Relaxed structures from a DFT study of interstitial H in amorphous In-Ga oxide (In:Ga = 2:1)

They can include metastable forms and reference structures, such as a clean host or a free molecule. Learned potentials proposed many of the starting structures, and made any amorphous part.

A periodic cell (Ga24In48O108), relaxed in r2SCAN:
180
Lattice="13.1881 0 0 0 13.1881 0 0 0 13.1881" pbc="T T T"
In 2.471 0.908 0.236
In 8.375 1.013 0.164
O 11.989 10.515 0.172
In 0.743 11.243 0.323
O 7.63 7.255 0.388
O 2.789 11.972 0.432
O 10.3 12.897 0.433
O 10.581 8.124 0.552
Ga 4.439 11.165 0.762
O 2.493 6.886 0.867
Ga 0.68 7.019 0.913
O 8.213 10.227 0.899
O 3.716 3.587 0.975
Ga 8.853 8.49 0.987
In 11.818 1.048 1.084
O 0.706 0.504 1.327
O 6.423 2.044 1.372
O 11.999 3.117 1.438
Ga 0.334 4.069 1.43
In 10.16 4.116 1.397
O 0.426 8.768 1.404
Ga 11.766 9.259 1.494
O 7.774 4.737 1.582
O 9.473 2.205 1.696
O 5.682 8.429 1.813
O 12.857 5.816 1.871
O 7.802 13.096 1.87
O 3.609 0.913 2.098
In 9.442 11.854 2.071
In 6.933 6.683 2.399
O 5.251 11.409 2.387
In 5.801 0.276 2.474
Ga 6.931 3.391 2.496
In 3.696 7.599 2.47
O 0.662 11.259 2.541
O 4.894 5.987 2.696
O 10.89 10.453 2.672
O 8.435 8.28 2.81
In 6.824 9.998 2.752
O 1.396 3.763 2.853
O 3.106 9.514 2.909
O 11.027 0.127 3.004
In 3.362 2.925 2.991
O 10.084 5.496 3.009
O 11.7 8.154 3.147
In 1.9 13.015 3.11
Ga 11.687 6.349 3.254
In 1.045 9.28 3.368
O 5.393 3.494 3.55
In 9.659 1.609 3.668
O 8.399 10.96 3.727
O 1.841 7.286 3.881
In 12.158 11.757 3.934
O 7.952 2.972 4.034
In 9.934 9.106 4.134
O 7.116 5.787 4.222
In 1.358 5.222 4.358
Ga 3.965 10.279 4.354
O 5.711 0.685 4.489
O 2.503 1.486 4.5
Ga 5.154 5.342 4.463
O 3.204 11.933 4.459
O 3.267 4.432 4.647
In 8.935 4.806 4.645
O 5.676 9.62 4.559
O 10.588 3.221 4.713
O 12.509 5.537 4.68
O 0.437 12.998 4.735
O 0.141 10.14 5.057
O 8.865 0.435 5.161
In 6.22 2.562 5.316
O 4.437 6.871 5.413
O 10.73 10.952 5.382
In 4.023 0.237 5.675
O 10.79 7.854 5.707
In 8.759 11.579 5.734
Ga 1.083 1.2 5.816
O 8.531 9.202 5.795
O 2.913 9.688 5.821
In 2.554 7.646 5.923
Ga 6.687 9.375 6.077
O 5.634 4.508 6.158
Ga 11.348 2.956 6.327
In 1.467 11.213 6.357
O 1.404 5.919 6.502
In 12.444 6.478 6.514
O 4.571 2.055 6.644
In 3.346 3.715 6.604
O 8.755 5.38 6.644
O 6.915 11.176 6.625
O 12.424 1.438 6.725
O 1.479 2.795 6.746
In 11.839 9.714 6.662
Ga 8.895 1.178 6.816
O 2.132 13.156 6.84
In 9.083 7.487 6.987
O 7.294 2.057 7.106
O 6.701 7.897 7.159
In 5.189 6.326 7.289
O 9.871 2.609 7.356
O 13.124 8.243 7.409
O 12.137 4.229 7.471
O 4.722 12.677 7.592
O 9.497 12.841 7.635
O 12.815 11.397 7.669
O 3.132 7.682 7.941
In 8.28 3.852 8.056
O 10.941 6.663 8.067
O 3.743 4.926 8.192
In 11.656 13.063 8.195
Ga 6.115 11.565 8.253
In 5.609 1.644 8.432
In 0.256 2.743 8.421
O 2.205 10.721 8.43
O 10.827 9.382 8.505
O 5.218 9.925 8.495
Ga 3.445 9.357 8.64
In 2.058 5.965 8.754
In 2.952 12.801 8.835
Ga 11.378 5.107 9.007
Ga 12.06 7.949 9.07
O 8.615 8.06 9.06
O 13.158 6.188 9.335
O 5.573 6.689 9.272
O 7.871 10.805 9.312
O 6.626 3.419 9.401
O 9.515 4.832 9.434
In 6.547 8.512 9.372
O 6.52 13.104 9.399
O 3.78 1.504 9.45
O 12.133 1.512 9.524
O 0.987 13.078 9.518
Ga 9.455 9.812 9.608
O 1.558 3.693 9.735
In 8.697 12.857 9.705
O 8.914 1.828 9.814
In 0.443 11.026 9.827
O 10.726 12.117 9.893
Ga 9.14 6.566 10.058
O 13.091 9.042 10.136
O 3.326 8.848 10.41
O 11.874 4.113 10.489
O 3.891 11.82 10.542
In 5.562 5.187 10.613
Ga 2.866 2.55 10.679
O 10.783 7.165 10.663
In 10.652 2.478 10.914
Ga 7.632 2.7 10.943
Ga 0.057 0.736 11.019
O 2.171 6.231 10.97
O 7.637 6.257 10.973
In 0.437 4.96 11.178
In 1.413 8.149 11.225
O 3.963 3.899 11.339
O 6.524 9.178 11.345
In 5.354 13.108 11.297
O 9.567 9.977 11.434
Ga 3.401 10.338 11.499
O 1.518 1.701 11.678
O 12.991 12.167 11.652
O 8.541 12.605 11.781
O 6.708 1.408 11.894
O 1.574 10.162 11.853
O 6.64 4.003 12.015
In 10.855 11.653 11.979
In 7.625 10.769 12.089
O 4.043 1.283 12.172
O 11.909 1.442 12.179
O 9.053 2.89 12.263
O 4.972 6.24 12.42
Ga 11.147 6.941 12.433
O 13.024 6.933 12.415
In 8.07 5.32 12.743
O 5.839 11.816 12.845
In 3.195 5.236 12.915
In 5.645 8.098 12.851
In 5.229 2.778 12.973
O 1.165 4.456 13.043
O 10.189 5.443 12.973
O 4.13 9.598 13.034
